Computed properties of ZrMo3C4 (I4/mmm)

ZrMo3C4 was derived from ZrTa3C4 (I4/mmm; itself a constructed crystal) by replacing Ta by Mo.

How was it computed?
Structure relaxed by r2SCAN in our DFT code. Relaxed separately: the hybrid HSE06 (our DFT code), PBEsol (our DFT code) and the machine-learned potential SevenNet-l3i5.

Computing times, on virtual CPUs of a shared AMD EPYC server
Method | k-points | One run
r2SCAN (our DFT code) | 12×12×12 | 40 s on 1 CPU
PBEsol (our DFT code) | 12×12×12 | 31 s on 1 CPU
r2SCAN+D3(BJ)-ATM (our DFT code) | 12×12×12 | 45 s on 1 CPU
HSE06 (our DFT code) | 10×10×10 | 54 s on 8 CPUs
SevenNet-l3i5 | n/a | under 1 s on 1 CPU
PBEsol+DMFT (w2dynamics) | 12×12×12 | not given
One run is the wall time to compute the 8-atom cell from scratch, at fixed geometry with those k-points, plus any analysis of its bands, orbitals and charges, which differs between methods. DMFT's k-points and times are for primitive cells, which can have fewer atoms, and one run covers its bands and all the iterations of its loop.

A machine-learned potential finds that this structure, once disturbed, distorts and gains at least 22 meV per atom. The formation energy's elemental references include diamond-cubic C. HSE06 tends to make a metal's bands too wide and its moments too large, so a GGA is often nearer to measurement. The density of states is a broadened average over interpolated bands, and can be 20% or more from the value at the Fermi level itself.

Where are the atoms?
The crystal is tetragonal, I4/mmm (No. 139), with a = 4.444 Å, c = 8.850 Å. Its sites are C 4c (0, 1/2, 0), 4e (0, 0, 0.254); Zr 2a (0, 0, 0); Mo 2b (0, 0, 1/2), 4d (0, 1/2, 1/4).

What does the calculation predict?
Formation energy (eV/atom): r2SCAN gives −0.171, HSE06 gives −0.091, PBEsol gives −0.165, SevenNet-l3i5 gives −0.131
Volume per atom (Å³): r2SCAN gives 10.92, HSE06 gives 10.68, PBEsol gives 10.69, SevenNet-l3i5 gives 11.05
Bulk modulus (GPa): PBEsol gives 324
Density of states at E_F (states/eV per atom): r2SCAN gives 0.54, HSE06 gives 0.44, PBEsol gives 0.54
Shear modulus (GPa): PBEsol gives 152
Debye temperature from elasticity (K): PBEsol gives 647
Highest phonon at Γ (cm⁻¹): PBEsol gives 692, SevenNet-l3i5 gives 641

It has no band gap in r2SCAN, and the states at the Fermi level are mainly Mo d. It has none in HSE06 either. GAM in the program VASP disagrees on the formation energy, giving 0.459 eV/atom. Dynamical mean-field theory (PBEsol+DMFT in w2dynamics; U = 3.2 eV and J = 0.53 eV on Mo d) describes the paramagnet at 600 K. Such results depend on U and J. The paramagnet is a Fermi liquid. It has a mass enhancement of 1.1 and no large unscreened d moment.

What is known of its stability?
At 0 K, PBEsol finds no imaginary vibration at the zone centre, though SevenNet-l3i5 finds it unstable, with imaginary vibration at the zone centre (down to 104i cm⁻¹).